Relaxed crystal structures

BaZn2N2 (P-3m1), relaxed in HSE06:
{"group": "P-3m1", "cell": {"a": 3.6, "c": 6.539}, "sites": [["Ba", "1a", 0, 0, 0], ["Zn", "2d", "1/3", "2/3", 0.3793], ["N", "2d", "1/3", "2/3", 0.7094]]}

Zn4ReN5 (I-4), relaxed in HSE06:
{"group": "I-4", "cell": {"a": 7.32, "c": 4.6}, "sites": [["Re", "2a", 0, 0, 0], ["Zn", "8g", 0.1924, 0.4049, 0.9898], ["N", "8g", 0.0881, 0.1823, 0.2258], ["N", "2d", 0, 0.5, 0.75]]}

Zn4TcN5 (I-4), relaxed in HSE06:
{"group": "I-4", "cell": {"a": 7.299, "c": 4.577}, "sites": [["Tc", "2a", 0, 0, 0], ["Zn", "8g", 0.1933, 0.4041, 0.9898], ["N", "8g", 0.0877, 0.1816, 0.2247], ["N", "2d", 0, 0.5, 0.75]]}

Mg4TcN5 (I-4), relaxed in HSE06:
{"group": "I-4", "cell": {"a": 7.45, "c": 4.651}, "sites": [["Tc", "2a", 0, 0, 0], ["Mg", "8g", 0.195, 0.4017, 0.9886], ["N", "8g", 0.0851, 0.1775, 0.2206], ["N", "2d", 0, 0.5, 0.75]]}

Zn4ReN5 (Cc), relaxed in HSE06:
{"group": "Cc", "cell": {"a": 11.222, "b": 5.651, "c": 8.408, "beta": 111.96}, "sites": [["Re", "4a", 0, 0.1704, 0], ["Zn", "4a", 0.2011, 0.1752, 0.4072], ["Zn", "4a", 0.394, 0.1737, 0.7933], ["Zn", "4a", 0.6059, 0.1715, 0.1979], ["Zn", "4a", 0.7976, 0.1497, 0.6042], ["N", "4a", 0.9548, 0.868, 0.0227], ["N", "4a", 0.1361, 0.8314, 0.4339], ["N", "4a", 0.3665, 0.8264, 0.84], ["N", "4a", 0.5471, 0.8204, 0.2043], ["N", "4a", 0.7488, 0.8281, 0.6258]]}

MgRuN2 (I-42d), relaxed in HSE06:
{"group": "I-42d", "cell": {"a": 4.551, "c": 9.482}, "sites": [["Mg", "4a", 0, 0, 0], ["Ru", "4b", 0, 0, 0.5], ["N", "8d", 0.2857, 0.25, 0.125]]}

Zn5Re2N8 (P-42m), relaxed in r2SCAN:
{"group": "P-42m", "cell": {"a": 4.629, "c": 8.915}, "sites": [["Re", "1a", 0, 0, 0], ["Re", "1c", 0, 0, 0.5], ["Zn", "1b", 0.5, 0.5, 0.5], ["Zn", "4m", 0, 0.5, 0.2334], ["N", "4n", 0.2257, 0.2257, 0.1177], ["N", "4n", 0.2307, 0.2307, 0.6152]]}

Zn5Re2N8 (I-4m2), relaxed in r2SCAN:
{"group": "I-4m2", "cell": {"a": 6.543, "c": 8.913}, "sites": [["Zn", "2a", 0, 0, 0], ["Zn", "8h", 0.2486, 0.7486, 0.25], ["Re", "4f", 0, 0.5, 0.5013], ["N", "8i", 0.2629, 0, 0.1181], ["N", "8i", 0.281, 0, 0.6165]]}

Zn5Re2N8 (P-4), relaxed in r2SCAN:
{"group": "P-4", "cell": {"a": 4.576, "c": 9.155}, "sites": [["Re", "2g", 0, 0.5, 0.7486], ["Zn", "2g", 0, 0.5, 0.2449], ["Zn", "1c", 0.5, 0.5, 0], ["Zn", "1b", 0, 0, 0.5], ["Zn", "1d", 0.5, 0.5, 0.5], ["N", "4h", 0.24, 0.7124, 0.8586], ["N", "4h", 0.2303, 0.263, 0.6303]]}

Zn5Re2N8 (P-4), relaxed in HSE06:
{"group": "P-4", "cell": {"a": 4.591, "c": 9.224}, "sites": [["Re", "2g", 0, 0.5, 0.7477], ["Zn", "2g", 0, 0.5, 0.2467], ["Zn", "1c", 0.5, 0.5, 0], ["Zn", "1b", 0, 0, 0.5], ["Zn", "1d", 0.5, 0.5, 0.5], ["N", "4h", 0.239, 0.7086, 0.8561], ["N", "4h", 0.2277, 0.2647, 0.6306]]}

Zn5Re2N8 (I-4m2), relaxed in HSE06:
{"group": "I-4m2", "cell": {"a": 6.579, "c": 8.926}, "sites": [["Zn", "2a", 0, 0, 0], ["Zn", "8h", 0.2491, 0.7491, 0.25], ["Re", "4f", 0, 0.5, 0.501], ["N", "8i", 0.265, 0, 0.1169], ["N", "8i", 0.2839, 0, 0.6157]]}

SrZn2N2 (Pnma), relaxed in HSE06:
{"group": "Pnma", "cell": {"a": 8.461, "b": 3.457, "c": 9.028}, "sites": [["Sr", "4c", 0.2413, 0.75, 0.3319], ["Zn", "4c", 0.0491, 0.25, 0.1118], ["Zn", "4c", 0.4016, 0.75, 0.0636], ["N", "4c", 0.4948, 0.25, 0.1603], ["N", "4c", 0.1586, 0.75, 0.0359]]}

SrZn2N2 (P63/mmc), relaxed in HSE06:
{"group": "P6_3/mmc", "cell": {"a": 3.508, "c": 12.583}, "sites": [["Sr", "2b", 0, 0, 0.25], ["Zn", "4f", "1/3", "2/3", 0.9355], ["N", "4f", "1/3", "2/3", 0.1112]]}
